Relaxed surfaces of LuTiO3 (Pnma)

Miller indices refer to the conventional cell with roughly a = 5.6 Å, b = 7.6 Å, c = 5.2 Å. A slab's termination, or an adsorbate's site, needn't be the most stable one. Unless it was free, the lattice is the bulk crystal's, which may come from another functional.

A (100) slab (8 Lu, 24 O and 8 Ti atoms, net moment 8 μB), relaxed in r2SCAN:
40
Lattice="5.2339 0 0 0 7.5471 0 0 0 25.8617" pbc="T T F"
O 1.781 3.968 7.842
O 1.781 7.353 7.842
O 4.62 5.66 8.318
Lu 2.614 1.887 8.419
Ti 0.138 3.889 8.677
Ti 0.138 7.431 8.677
O 0.583 1.887 8.985
Lu 2.611 5.66 9.001
O 3.619 0.469 9.794
O 3.619 3.305 9.794
O 0.894 4.208 10.482
O 0.894 7.113 10.482
Lu 5.024 1.887 11.062
O 3.273 5.66 11.169
Ti 2.578 3.783 11.511
Ti 2.578 7.538 11.511
O 1.887 1.887 11.776
Lu 0.092 5.66 11.967
O 4.189 0.465 12.616
O 4.189 3.308 12.616
O 1.573 4.239 13.246
O 1.573 7.082 13.246
Lu 2.709 1.887 13.895
O 4.504 5.66 14.085
Ti 5.195 0.009 14.351
Ti 5.195 3.764 14.351
O 0.657 1.887 14.692
Lu 2.407 5.66 14.8
O 3.511 0.434 15.38
O 3.511 3.339 15.38
O 1.002 4.242 16.068
O 1.002 7.079 16.068
Lu 5.228 1.887 16.86
O 3.2 5.66 16.877
Ti 2.755 0.116 17.184
Ti 2.755 3.658 17.184
Lu 5.231 5.66 17.443
O 2.003 1.887 17.544
O 4.398 0.194 18.019
O 4.398 3.579 18.019

A (100) slab with OH added as an adsorbate (1 H, 8 Lu, 25 O and 8 Ti atoms, net moment 7 μB), relaxed in r2SCAN with the first 28 atoms held:
42
Lattice="5.2339 0 0 0 7.5471 0 0 0 25.8617" pbc="T T F"
O 1.781 3.968 6.592
O 1.781 7.353 6.592
O 4.62 5.66 7.068
Lu 2.614 1.887 7.169
Ti 0.138 3.889 7.427
Ti 0.138 7.431 7.427
O 0.583 1.887 7.735
Lu 2.611 5.66 7.751
O 3.619 0.469 8.544
O 3.619 3.305 8.544
O 0.894 4.208 9.232
O 0.894 7.113 9.232
Lu 5.024 1.887 9.812
O 3.273 5.66 9.919
Ti 2.578 3.783 10.261
Ti 2.578 7.538 10.261
O 1.887 1.887 10.526
Lu 0.092 5.66 10.717
O 4.189 0.465 11.366
O 4.189 3.308 11.366
O 1.573 4.239 11.996
O 1.573 7.082 11.996
Lu 2.709 1.887 12.645
O 4.504 5.66 12.835
Ti 5.195 0.009 13.101
Ti 5.195 3.764 13.101
O 0.657 1.887 13.442
Lu 2.407 5.66 13.55
O 3.528 3.339 14.118
O 3.524 0.456 14.163
O 1.016 4.238 14.817
O 0.999 7.063 14.772
Lu 5.212 1.911 15.585
O 3.188 5.67 15.629
Ti 2.766 3.625 15.919
Ti 2.711 0.017 15.998
Lu 0.039 5.669 16.222
O 1.998 1.869 16.254
O 4.331 0.267 16.733
O 4.413 3.59 16.767
O 1.582 6.702 17.459
H 1.225 7.34 18.085

A (100) slab (8 Lu, 24 O and 8 Ti atoms, net moment 8 μB), relaxed in HSE06+D4 with the first 28 atoms held:
40
Lattice="5.2339 0 0 0 7.5471 0 0 0 25.8617" pbc="T T F"
O 1.781 3.968 6.592
O 1.781 7.353 6.592
O 4.62 5.66 7.068
Lu 2.614 1.887 7.169
Ti 0.138 3.889 7.427
Ti 0.138 7.431 7.427
O 0.583 1.887 7.735
Lu 2.611 5.66 7.751
O 3.619 0.469 8.544
O 3.619 3.305 8.544
O 0.894 4.208 9.232
O 0.894 7.113 9.232
Lu 5.024 1.887 9.812
O 3.273 5.66 9.919
Ti 2.578 3.783 10.261
Ti 2.578 7.538 10.261
O 1.887 1.887 10.526
Lu 0.092 5.66 10.717
O 4.189 0.465 11.366
O 4.189 3.308 11.366
O 1.573 4.239 11.996
O 1.573 7.082 11.996
Lu 2.709 1.887 12.645
O 4.504 5.66 12.835
Ti 5.195 0.009 13.101
Ti 5.195 3.764 13.101
O 0.657 1.887 13.442
Lu 2.407 5.66 13.55
O 3.527 0.437 14.123
O 3.527 3.337 14.123
O 1.018 4.238 14.826
O 1.018 7.083 14.826
Lu 5.211 1.887 15.588
O 3.166 5.66 15.638
Ti 2.746 0.14 15.916
Ti 2.746 3.634 15.916
Lu 5.183 5.66 16.141
O 1.975 1.887 16.309
O 4.396 0.176 16.76
O 4.396 3.598 16.76

A (100) slab with OH added as an adsorbate (1 H, 8 Lu, 25 O and 8 Ti atoms, net moment 7 μB), relaxed in HSE06+D4 with the first 28 atoms held:
42
Lattice="5.2339 0 0 0 7.5471 0 0 0 25.8617" pbc="T T F"
O 1.781 3.968 6.592
O 1.781 7.353 6.592
O 4.62 5.66 7.068
Lu 2.614 1.887 7.169
Ti 0.138 3.889 7.427
Ti 0.138 7.431 7.427
O 0.583 1.887 7.735
Lu 2.611 5.66 7.751
O 3.619 0.469 8.544
O 3.619 3.305 8.544
O 0.894 4.208 9.232
O 0.894 7.113 9.232
Lu 5.024 1.887 9.812
O 3.273 5.66 9.919
Ti 2.578 3.783 10.261
Ti 2.578 7.538 10.261
O 1.887 1.887 10.526
Lu 0.092 5.66 10.717
O 4.189 0.465 11.366
O 4.189 3.308 11.366
O 1.573 4.239 11.996
O 1.573 7.082 11.996
Lu 2.709 1.887 12.645
O 4.504 5.66 12.835
Ti 5.195 0.009 13.101
Ti 5.195 3.764 13.101
O 0.657 1.887 13.442
Lu 2.407 5.66 13.55
O 3.546 3.338 14.114
O 3.52 0.473 14.186
O 1.041 4.228 14.849
O 1.025 7.06 14.781
Lu 5.216 1.922 15.562
O 3.201 5.697 15.612
Ti 2.771 3.625 15.909
Ti 2.718 0.027 15.972
O 2.01 1.833 16.233
Lu 0.036 5.678 16.201
O 4.309 0.274 16.718
O 4.416 3.607 16.757
O 1.599 6.71 17.436
H 1.246 7.346 18.061

A (100) slab with OH added as an adsorbate (1 H, 8 Lu, 25 O and 8 Ti atoms, net moment 7 μB), relaxed in r2SCAN+U with the first 12 atoms held:
42
Lattice="5.2606 0 0 0 7.5784 0 0 0 25.8408" pbc="T T F"
O 1.8 3.975 6.581
O 1.802 7.39 6.585
O 4.61 5.684 7.026
Lu 2.584 1.895 7.193
Ti 0.13 3.926 7.417
Ti 0.131 7.441 7.42
O 0.578 1.894 7.724
Lu 2.615 5.682 7.749
O 3.652 0.476 8.51
O 3.651 3.316 8.506
O 0.901 4.237 9.233
O 0.902 7.133 9.238
Lu 5.05 1.886 9.812
O 3.294 5.714 9.904
Ti 2.588 3.799 10.235
Ti 2.586 7.57 10.255
O 1.888 1.872 10.504
Lu 0.077 5.677 10.706
O 4.182 3.342 11.301
O 4.22 0.509 11.382
O 1.546 4.237 11.999
O 1.514 7.078 11.992
Lu 2.67 1.944 12.645
O 4.522 5.739 12.785
Ti 5.226 0.003 13.129
Ti 5.187 3.784 13.102
O 0.608 1.843 13.382
Lu 2.444 5.644 13.532
O 3.569 0.474 14.037
O 3.556 3.357 14.068
O 0.954 7.04 14.657
O 1.007 4.268 14.776
Lu 5.176 1.992 15.619
O 3.179 5.771 15.57
Ti 2.777 0.171 15.898
Ti 2.621 3.834 16.055
O 1.94 1.853 16.189
Lu 5.239 5.679 16.21
O 4.471 0.228 16.706
O 4.35 3.62 16.718
O 1.508 4.782 17.527
H 1.144 4.207 18.207

A (100) slab with OH added as an adsorbate (1 H, 8 Lu, 25 O and 8 Ti atoms, net moment 7 μB), relaxed in r2SCAN+U with the first 12 atoms held:
42
Lattice="5.2606 0 0 0 7.5784 0 0 0 25.8408" pbc="T T F"
O 1.8 3.975 6.581
O 1.802 7.39 6.585
O 4.61 5.684 7.026
Lu 2.584 1.895 7.193
Ti 0.13 3.926 7.417
Ti 0.131 7.441 7.42
O 0.578 1.894 7.724
Lu 2.615 5.682 7.749
O 3.652 0.476 8.51
O 3.651 3.316 8.506
O 0.901 4.237 9.233
O 0.902 7.133 9.238
Lu 5.048 1.894 9.806
O 3.306 5.681 9.904
Ti 2.588 3.801 10.244
Ti 2.592 7.571 10.246
O 1.881 1.897 10.511
Lu 0.084 5.682 10.713
O 4.201 0.472 11.335
O 4.195 3.301 11.346
O 1.585 4.273 12.002
O 1.565 7.103 12.008
Lu 2.711 1.915 12.637
O 4.51 5.66 12.824
Ti 5.222 0.008 13.093
Ti 5.215 3.785 13.097
O 0.662 1.912 13.408
Lu 2.42 5.699 13.527
O 3.555 0.442 14.087
O 3.53 3.298 14.185
O 1.032 4.3 14.784
O 1.043 7.127 14.848
Lu 5.236 1.886 15.556
O 3.229 5.66 15.599
Ti 2.775 0.16 15.908
Ti 2.723 3.78 15.977
O 1.996 1.963 16.242
Lu 0.033 5.677 16.201
O 4.443 0.194 16.742
O 4.344 3.527 16.722
O 1.602 4.67 17.447
H 1.254 4.034 18.08

A (100) slab with O added as an adsorbate (8 Lu, 25 O and 8 Ti atoms, net moment 6 μB), relaxed in r2SCAN+U with the first 12 atoms held:
41
Lattice="5.2606 0 0 0 7.5784 0 0 0 25.8408" pbc="T T F"
O 1.8 3.975 6.581
O 1.802 7.39 6.585
O 4.61 5.684 7.026
Lu 2.584 1.895 7.193
Ti 0.13 3.926 7.417
Ti 0.131 7.441 7.42
O 0.578 1.894 7.724
Lu 2.615 5.682 7.749
O 3.652 0.476 8.51
O 3.651 3.316 8.506
O 0.901 4.237 9.233
O 0.902 7.133 9.238
Lu 5.044 1.911 9.808
O 3.311 5.675 9.898
Ti 2.584 7.575 10.222
Ti 2.594 3.809 10.261
O 1.875 1.917 10.504
Lu 0.08 5.68 10.716
O 4.172 0.464 11.313
O 4.214 3.296 11.365
O 1.614 4.317 12.02
O 1.523 7.162 11.996
Lu 2.671 1.837 12.615
O 4.521 5.62 12.83
Ti 5.162 0.018 13.108
Ti 5.256 3.784 13.117
O 0.64 1.93 13.434
Lu 2.421 5.816 13.513
O 3.501 0.369 14.044
O 3.566 3.169 14.169
O 0.98 7.141 14.826
O 1.082 4.32 14.881
Lu 5.217 1.805 15.619
O 3.216 5.638 15.552
Ti 2.788 3.658 15.749
O 2.017 1.932 16.181
Ti 2.562 7.51 16.174
Lu 5.258 5.775 16.294
O 4.288 0.218 16.73
O 4.352 3.572 16.684
O 1.613 6.704 17.388

A (100) slab with O added as an adsorbate (8 Lu, 25 O and 8 Ti atoms, net moment 6 μB), relaxed in r2SCAN+U with the first 12 atoms held:
41
Lattice="5.2606 0 0 0 7.5784 0 0 0 25.8408" pbc="T T F"
O 1.8 3.975 6.581
O 1.802 7.39 6.585
O 4.61 5.684 7.026
Lu 2.584 1.895 7.193
Ti 0.13 3.926 7.417
Ti 0.131 7.441 7.42
O 0.578 1.894 7.724
Lu 2.615 5.682 7.749
O 3.652 0.476 8.51
O 3.651 3.316 8.506
O 0.901 4.237 9.233
O 0.902 7.133 9.238
Lu 5.039 1.892 9.817
O 3.298 5.688 9.909
Ti 2.586 7.573 10.243
Ti 2.586 3.798 10.256
O 1.881 1.892 10.505
Lu 0.101 5.698 10.705
O 4.204 0.473 11.36
O 4.186 3.304 11.369
O 1.487 4.262 11.999
O 1.547 7.109 11.96
Lu 2.573 1.856 12.683
O 4.487 5.635 12.762
Ti 5.124 0.011 13.105
Ti 5.17 3.809 13.134
O 0.501 1.96 13.393
Lu 2.414 5.754 13.49
O 3.495 3.348 14.044
O 3.408 0.444 14.087
O 0.878 4.337 14.68
O 0.847 7.104 14.717
O 3.096 5.674 15.517
Lu 5.015 1.819 15.609
Ti 2.651 3.655 15.87
O 1.842 1.889 16.101
Ti 2.45 7.514 16.129
Lu 5.133 5.758 16.253
O 4.166 0.207 16.729
O 4.326 3.605 16.681
O 1.473 6.705 17.321

A (100) slab with O added as an adsorbate (8 Lu, 25 O and 8 Ti atoms, net moment 6 μB), relaxed in r2SCAN+U with the first 12 atoms held:
41
Lattice="5.2606 0 0 0 7.5784 0 0 0 25.8408" pbc="T T F"
O 1.8 3.975 6.581
O 1.802 7.39 6.585
O 4.61 5.684 7.026
Lu 2.584 1.895 7.193
Ti 0.13 3.926 7.417
Ti 0.131 7.441 7.42
O 0.578 1.894 7.724
Lu 2.615 5.682 7.749
O 3.652 0.476 8.51
O 3.651 3.316 8.506
O 0.901 4.237 9.233
O 0.902 7.133 9.238
Lu 5.059 1.886 9.806
O 3.248 5.623 9.881
Ti 2.581 7.574 10.245
Ti 2.56 3.806 10.315
O 1.914 1.94 10.466
Lu 0.036 5.72 10.709
O 4.194 0.422 11.263
O 4.128 3.275 11.29
O 1.573 4.33 11.849
O 1.548 7.135 11.977
Lu 2.67 1.804 12.701
O 4.526 5.627 12.744
Ti 5.196 3.784 13.133
Ti 5.196 7.567 13.111
O 0.613 1.938 13.354
Lu 2.437 5.698 13.556
O 3.57 0.404 14.041
O 3.469 3.351 13.993
O 1.022 4.316 14.734
O 1.017 7.092 14.774
O 3.255 5.649 15.518
Lu 5.194 1.745 15.641
Ti 2.765 3.604 15.865
O 1.994 1.818 16.144
Ti 2.573 7.447 16.194
Lu 0.016 5.686 16.269
O 4.308 0.158 16.743
O 4.448 3.53 16.657
O 1.618 6.624 17.381

A (100) slab with O added as an adsorbate (8 Lu, 25 O and 8 Ti atoms, net moment 6 μB), relaxed in r2SCAN+U with the first 12 atoms held:
41
Lattice="5.2606 0 0 0 7.5784 0 0 0 25.8408" pbc="T T F"
O 1.8 3.975 6.581
O 1.802 7.39 6.585
O 4.61 5.684 7.026
Lu 2.584 1.895 7.193
Ti 0.13 3.926 7.417
Ti 0.131 7.441 7.42
O 0.578 1.894 7.724
Lu 2.615 5.682 7.749
O 3.652 0.476 8.51
O 3.651 3.316 8.506
O 0.901 4.237 9.233
O 0.902 7.133 9.238
Lu 5.051 1.892 9.811
O 3.293 5.715 9.911
Ti 2.59 3.798 10.244
Ti 2.585 7.57 10.249
O 1.891 1.873 10.502
Lu 0.08 5.682 10.707
O 4.182 3.338 11.306
O 4.225 0.504 11.38
O 1.533 4.251 11.996
O 1.523 7.11 11.999
Lu 2.651 1.896 12.644
O 4.527 5.753 12.783
Ti 5.178 0.015 13.135
Ti 5.2 3.796 13.114
O 0.593 1.852 13.39
Lu 2.429 5.678 13.512
O 3.507 3.385 14.02
O 3.599 0.494 14.051
O 0.937 7.075 14.686
O 1.006 4.299 14.802
O 3.223 5.707 15.493
Lu 5.146 1.861 15.634
Ti 2.715 3.65 15.865
O 1.95 1.84 16.128
Ti 2.565 7.497 16.161
Lu 5.232 5.71 16.262
O 4.284 0.216 16.718
O 4.387 3.604 16.706
O 1.585 6.669 17.332

A (100) slab with O added as an adsorbate (8 Lu, 25 O and 8 Ti atoms, net moment 6 μB), relaxed in r2SCAN+U with the first 12 atoms held:
41
Lattice="5.2606 0 0 0 7.5784 0 0 0 25.8408" pbc="T T F"
O 1.8 3.975 6.581
O 1.802 7.39 6.585
O 4.61 5.684 7.026
Lu 2.584 1.895 7.193
Ti 0.13 3.926 7.417
Ti 0.131 7.441 7.42
O 0.578 1.894 7.724
Lu 2.615 5.682 7.749
O 3.652 0.476 8.51
O 3.651 3.316 8.506
O 0.901 4.237 9.233
O 0.902 7.133 9.238
Lu 5.053 1.909 9.812
O 3.29 5.653 9.909
Ti 2.589 7.573 10.234
Ti 2.588 3.799 10.258
O 1.893 1.924 10.504
Lu 0.074 5.687 10.704
O 4.186 0.45 11.293
O 4.227 3.288 11.384
O 1.516 4.291 12.001
O 1.545 7.14 11.997
Lu 2.667 1.847 12.646
O 4.53 5.627 12.782
Ti 5.182 0.008 13.097
Ti 5.233 3.795 13.145
O 0.599 1.953 13.388
Lu 2.45 5.745 13.521
O 3.547 0.416 14.038
O 3.564 3.323 14.033
O 0.958 4.33 14.679
O 0.99 7.109 14.79
O 3.194 5.639 15.532
Lu 5.154 1.75 15.622
Ti 2.766 3.611 15.873
O 1.963 1.86 16.146
Ti 2.524 7.463 16.176
Lu 5.233 5.725 16.267
O 4.267 0.162 16.724
O 4.442 3.555 16.674
O 1.571 6.657 17.381

A (100) slab with O2H added as an adsorbate (1 H, 8 Lu, 26 O and 8 Ti atoms, net moment 5 μB), relaxed in r2SCAN+U with the first 12 atoms held:
43
Lattice="5.2606 0 0 0 7.5784 0 0 0 25.8408" pbc="T T F"
O 1.8 3.975 6.581
O 1.802 7.39 6.585
O 4.61 5.684 7.026
Lu 2.584 1.895 7.193
Ti 0.13 3.926 7.417
Ti 0.131 7.441 7.42
O 0.578 1.894 7.724
Lu 2.615 5.682 7.749
O 3.652 0.476 8.51
O 3.651 3.316 8.506
O 0.901 4.237 9.233
O 0.902 7.133 9.238
Lu 5.052 1.895 9.815
O 3.293 5.716 9.907
Ti 2.592 3.801 10.247
Ti 2.587 7.577 10.252
O 1.891 1.877 10.517
Lu 0.083 5.689 10.698
O 4.181 3.341 11.314
O 4.231 0.501 11.37
O 1.545 4.265 11.998
O 1.527 7.104 11.992
Lu 2.665 1.918 12.672
O 4.533 5.747 12.774
Ti 5.197 0.007 13.121
Ti 5.204 3.81 13.107
O 0.582 1.858 13.367
Lu 2.453 5.691 13.515
O 3.595 0.453 14.027
O 3.542 3.386 14.059
O 0.958 7.074 14.664
O 1.031 4.313 14.777
O 3.253 5.701 15.539
Lu 5.221 1.9 15.604
O 2.076 1.923 15.936
Ti 2.688 3.757 15.958
Ti 2.663 0.014 16.091
Lu 0.104 5.748 16.317
O 4.356 0.276 16.7
O 4.313 3.556 16.661
O 1.611 7.011 17.317
O 1.586 4.363 17.416
H 2.042 4.849 18.114

A (100) slab with O2H added as an adsorbate (1 H, 8 Lu, 26 O and 8 Ti atoms, net moment 5 μB), relaxed in r2SCAN+U with the first 12 atoms held:
43
Lattice="5.2606 0 0 0 7.5784 0 0 0 25.8408" pbc="T T F"
O 1.8 3.975 6.581
O 1.802 7.39 6.585
O 4.61 5.684 7.026
Lu 2.584 1.895 7.193
Ti 0.13 3.926 7.417
Ti 0.131 7.441 7.42
O 0.578 1.894 7.724
Lu 2.615 5.682 7.749
O 3.652 0.476 8.51
O 3.651 3.316 8.506
O 0.901 4.237 9.233
O 0.902 7.133 9.238
Lu 5.052 1.889 9.813
O 3.291 5.714 9.909
Ti 2.589 3.797 10.245
Ti 2.587 7.572 10.252
O 1.891 1.871 10.514
Lu 0.08 5.682 10.699
O 4.179 3.335 11.309
O 4.23 0.497 11.372
O 1.537 4.255 11.998
O 1.524 7.097 11.994
Lu 2.653 1.914 12.666
O 4.525 5.749 12.776
Ti 5.191 0.006 13.118
Ti 5.192 3.804 13.107
O 0.574 1.853 13.363
Lu 2.444 5.678 13.517
O 3.598 0.469 14.037
O 3.514 3.395 14.045
O 0.953 7.078 14.669
O 1.015 4.321 14.769
O 3.223 5.695 15.549
Lu 5.173 1.874 15.596
O 2.03 1.918 15.957
Ti 2.649 3.744 15.962
Ti 2.62 7.575 16.093
Lu 0.067 5.726 16.314
O 4.289 3.543 16.644
O 4.319 0.256 16.693
O 1.578 6.983 17.326
O 1.565 4.366 17.42
H 2.005 4.956 18.046

A (100) slab with O2H added as an adsorbate (1 H, 8 Lu, 26 O and 8 Ti atoms, net moment 7 μB), relaxed in r2SCAN+U with the first 12 atoms held:
43
Lattice="5.2606 0 0 0 7.5784 0 0 0 25.8408" pbc="T T F"
O 1.8 3.975 6.581
O 1.802 7.39 6.585
O 4.61 5.684 7.026
Lu 2.584 1.895 7.193
Ti 0.13 3.926 7.417
Ti 0.131 7.441 7.42
O 0.578 1.894 7.724
Lu 2.615 5.682 7.749
O 3.652 0.476 8.51
O 3.651 3.316 8.506
O 0.901 4.237 9.233
O 0.902 7.133 9.238
Lu 5.05 1.894 9.806
O 3.306 5.686 9.904
Ti 2.591 3.798 10.245
Ti 2.59 7.568 10.245
O 1.883 1.894 10.511
Lu 0.083 5.687 10.713
O 4.198 0.487 11.346
O 4.202 3.317 11.331
O 1.568 4.272 12.004
O 1.589 7.099 12.006
Lu 2.717 1.87 12.639
O 4.512 5.706 12.828
Ti 5.221 0.003 13.099
Ti 5.223 3.782 13.083
O 0.666 1.881 13.395
Lu 2.422 5.673 13.531
O 3.56 3.345 14.087
O 3.547 0.491 14.193
O 1.043 4.238 14.839
O 1.037 7.071 14.79
Lu 5.23 1.91 15.531
O 3.213 5.712 15.61
Ti 2.77 3.633 15.91
Ti 2.72 0.029 15.999
O 1.997 1.824 16.206
Lu 0.016 5.665 16.186
O 4.365 0.262 16.737
O 4.446 3.591 16.724
O 1.629 6.628 17.418
H 0.348 0.237 18.159
O 1.192 7.465 18.517

A (100) slab (8 Lu, 24 O and 8 Ti atoms, net moment 8 μB), relaxed in r2SCAN+U with the first 12 atoms held:
40
Lattice="5.2606 0 0 0 7.5784 0 0 0 25.8408" pbc="T T F"
O 1.8 3.975 6.581
O 1.802 7.39 6.585
O 4.61 5.684 7.026
Lu 2.584 1.895 7.193
Ti 0.13 3.926 7.417
Ti 0.131 7.441 7.42
O 0.578 1.894 7.724
Lu 2.615 5.682 7.749
O 3.652 0.476 8.51
O 3.651 3.316 8.506
O 0.901 4.237 9.233
O 0.902 7.133 9.238
Lu 5.049 1.895 9.803
O 3.305 5.684 9.904
Ti 2.589 3.802 10.244
Ti 2.59 7.566 10.245
O 1.88 1.896 10.51
Lu 0.08 5.684 10.719
O 4.201 0.482 11.336
O 4.201 3.312 11.335
O 1.57 4.268 12.007
O 1.572 7.099 12.007
Lu 2.711 1.893 12.622
O 4.511 5.687 12.832
Ti 5.22 0.012 13.097
Ti 5.22 3.777 13.097
O 0.676 1.892 13.438
Lu 2.418 5.685 13.538
O 3.531 0.448 14.11
O 3.534 3.344 14.105
O 1.022 4.261 14.834
O 1.02 7.102 14.833
Lu 5.246 1.891 15.593
O 3.207 5.683 15.619
Ti 2.76 0.137 15.925
Ti 2.76 3.651 15.922
Lu 5.214 5.683 16.147
O 1.979 1.894 16.318
O 4.43 0.184 16.76
O 4.431 3.6 16.757

A (100) slab with H added as an adsorbate (1 H, 8 Lu, 24 O and 8 Ti atoms, net moment 7 μB), relaxed in r2SCAN+U with the first 12 atoms held:
41
Lattice="5.2606 0 0 0 7.5784 0 0 0 25.8408" pbc="T T F"
O 1.8 3.975 6.581
O 1.802 7.39 6.585
O 4.61 5.684 7.026
Lu 2.584 1.895 7.193
Ti 0.13 3.926 7.417
Ti 0.131 7.441 7.42
O 0.578 1.894 7.724
Lu 2.615 5.682 7.749
O 3.652 0.476 8.51
O 3.651 3.316 8.506
O 0.901 4.237 9.233
O 0.902 7.133 9.238
Lu 5.045 1.898 9.806
O 3.305 5.687 9.9
Ti 2.59 3.8 10.244
Ti 2.586 7.57 10.246
O 1.875 1.897 10.514
Lu 0.08 5.684 10.713
O 4.19 0.492 11.346
O 4.199 3.321 11.335
O 1.564 4.267 12.005
O 1.574 7.101 12.005
Lu 2.708 1.889 12.634
O 4.507 5.705 12.819
Ti 5.213 0.011 13.095
Ti 5.22 3.784 13.099
O 0.665 1.888 13.426
Lu 2.418 5.669 13.524
O 3.551 3.352 14.087
O 3.524 0.484 14.166
O 1.05 4.258 14.848
O 1.018 7.077 14.798
Lu 5.252 1.891 15.581
O 3.248 5.711 15.587
Ti 2.783 3.634 15.907
Ti 2.732 0.022 15.957
O 2.014 1.833 16.228
Lu 0.035 5.704 16.202
O 4.331 0.243 16.736
O 4.455 3.605 16.732
H 1.632 6.745 17.25

A (100) slab with H added as an adsorbate (1 H, 8 Lu, 24 O and 8 Ti atoms, net moment 9 μB), relaxed in r2SCAN+U with the first 12 atoms held:
41
Lattice="5.2606 0 0 0 7.5784 0 0 0 25.8408" pbc="T T F"
O 1.8 3.975 6.581
O 1.802 7.39 6.585
O 4.61 5.684 7.026
Lu 2.584 1.895 7.193
Ti 0.13 3.926 7.417
Ti 0.131 7.441 7.42
O 0.578 1.894 7.724
Lu 2.615 5.682 7.749
O 3.652 0.476 8.51
O 3.651 3.316 8.506
O 0.901 4.237 9.233
O 0.902 7.133 9.238
Lu 5.052 1.898 9.804
O 3.305 5.684 9.901
Ti 2.593 3.8 10.248
Ti 2.59 7.57 10.243
O 1.887 1.899 10.511
Lu 0.08 5.676 10.712
O 4.204 0.486 11.33
O 4.206 3.317 11.338
O 1.591 4.265 12.032
O 1.58 7.08 11.995
Lu 2.735 1.914 12.644
O 4.499 5.692 12.816
Ti 5.225 0.005 13.064
Ti 5.223 3.784 13.102
O 0.695 1.877 13.393
Lu 2.431 5.711 13.541
O 3.553 0.441 14.112
O 3.63 3.264 14.189
O 0.976 4.316 14.813
O 1.022 7.136 14.828
Lu 5.197 1.834 15.488
O 3.214 5.662 15.644
Ti 2.741 0.149 15.934
Ti 2.566 3.753 15.993
Lu 5.254 5.766 16.171
O 1.941 1.905 16.276
O 4.431 0.208 16.758
O 4.504 3.518 16.887
H 4.521 3.316 17.827
